Relaxed point defects in Ag2HgSiTeS3 (Cm)

Each is one defect in a periodic cell, named by the atoms that it adds and removes. Nearby atoms may have rearranged, and its site needn't be the most stable one. Unless it was free, the lattice is the bulk crystal's, which may come from another functional.

One Ag vacancy (Ag15Hg8S24Si8Te8), relaxed in r2SCAN+rVV10:
63
Lattice="-8.2308 -7.8897 -0.0456 8.2308 -7.8897 0.0456 0.2384 23.669 11.6984" pbc="T T T"
Ag -3.99 -10.219 0.021
Ag 0.151 -6.275 0.026
Ag -4.092 -5.55 0.089
Ag 4.355 -5.534 0.102
S -6.323 -5.541 1.271
S 2.102 -10.065 1.446
S -1.991 -9.628 1.424
S -2.021 -6.174 1.389
S 6.383 -6.228 1.404
S 2.144 -5.635 1.429
S 2.087 -2.191 1.446
S -2.006 -1.722 1.406
Si -2.212 -7.896 2.649
Si -6.317 -3.919 2.633
Si 1.937 -3.915 2.69
Si -2.178 0.012 2.657
Hg 1.829 0.198 2.714
Hg 6.03 -4.094 2.813
Hg -2.203 -3.932 2.834
Hg 1.901 -7.854 2.875
S 0.197 -3.973 3.918
S -3.918 0.001 3.892
S 4.248 0.013 3.874
S 0.185 4 3.929
Te -0.322 -0.037 4.397
Te 3.772 3.941 4.417
Te -4.422 3.969 4.361
Te -0.365 7.919 4.398
Ag -3.854 1.602 5.834
Ag 0.253 2.346 5.812
Ag -3.865 6.348 5.812
Ag 0.275 -2.389 5.874
Ag 4.361 1.557 5.863
Ag 0.224 5.573 5.889
Ag 4.393 6.295 5.901
Ag 0.231 10.255 5.923
S 2.213 1.693 7.286
S -1.872 2.236 7.26
S -1.915 5.699 7.292
S 6.374 5.674 7.345
S -5.984 6.135 7.274
S 2.229 6.157 7.295
S 2.243 9.596 7.28
S -1.93 10.125 7.274
Si -2.081 3.957 8.511
Si -6.164 7.869 8.507
Si 2.035 7.886 8.544
Si -2.043 11.838 8.553
Hg 2.068 3.925 8.741
Hg 6.208 7.912 8.783
Hg 1.992 11.827 8.804
Hg -1.907 7.914 8.851
S -3.796 11.837 9.78
S 4.426 11.797 9.807
S 0.355 15.735 9.824
S 0.409 8.052 9.882
Te -4.309 15.788 10.214
Te -0.217 19.73 10.232
Te -0.249 11.554 10.312
Te 3.945 15.805 10.261
Ag 0.343 13.942 11.614
Ag 4.467 13.438 11.716
Ag 0.369 22.08 11.66
